Relaxed crystal structures

CsCuHfSe2S (Cmcm), relaxed in r2SCAN:
{"group": "Cmcm", "cell": {"a": 3.862, "b": 15.927, "c": 9.955}, "sites": [["Cs", "4c", 0, 0.7376, 0.25], ["Cu", "4c", 0, 0.468, 0.25], ["Hf", "4a", 0, 0, 0], ["S", "4c", 0, 0.0491, 0.25], ["Se", "8f", 0, 0.3858, 0.0475]]}

CsCuThSe2S (Cmcm), relaxed in r2SCAN:
{"group": "Cmcm", "cell": {"a": 4.202, "b": 15.775, "c": 10.722}, "sites": [["Cs", "4c", 0, 0.7334, 0.25], ["Cu", "4c", 0, 0.4665, 0.25], ["Th", "4a", 0, 0, 0], ["S", "4c", 0, 0.047, 0.25], ["Se", "8f", 0, 0.3788, 0.0613]]}

CsCuNpS3 (Cmcm), relaxed in r2SCAN:
{"group": "Cmcm", "cell": {"a": 4.012, "b": 15.368, "c": 10.343}, "sites": [["Cs", "4c", 0, 0.7402, 0.25], ["Cu", "4c", 0, 0.4655, 0.25], ["Np", "4a", 0, 0, 0], ["S", "4c", 0, 0.0506, 0.25], ["S", "8f", 0, 0.3879, 0.0605]]}

CsCuNpSe2S (Cmcm), relaxed in r2SCAN:
{"group": "Cmcm", "cell": {"a": 4.107, "b": 15.775, "c": 10.469}, "sites": [["Cs", "4c", 0, 0.7339, 0.25], ["Cu", "4c", 0, 0.4667, 0.25], ["Np", "4a", 0, 0, 0], ["S", "4c", 0, 0.0452, 0.25], ["Se", "8f", 0, 0.3816, 0.0571]]}

RbCuZrS3 (P21/m), relaxed in r2SCAN:
{"group": "P2_1/m", "cell": {"a": 10.013, "b": 3.783, "c": 8.753, "beta": 120.97}, "sites": [["Rb", "2e", 0.7452, 0.75, 0.4683], ["Cu", "2e", 0.3979, 0.75, 0.9814], ["Zr", "2e", 0.1632, 0.25, 0.9778], ["S", "2e", 0.1466, 0.75, 0.1735], ["S", "2e", 0.1389, 0.75, 0.7646], ["S", "2e", 0.4539, 0.25, 0.1634]]}

RbCuZrS3 (Pnma), relaxed in r2SCAN:
{"group": "Pnma", "cell": {"a": 14.975, "b": 3.786, "c": 9.999}, "sites": [["Rb", "4c", 0.2345, 0.75, 0.529], ["Cu", "4c", 0.9893, 0.75, 0.4055], ["Zr", "4c", 0.9868, 0.25, 0.1728], ["S", "4c", 0.0858, 0.75, 0.0699], ["S", "4c", 0.8796, 0.75, 0.2444], ["S", "4c", 0.0804, 0.25, 0.3795]]}
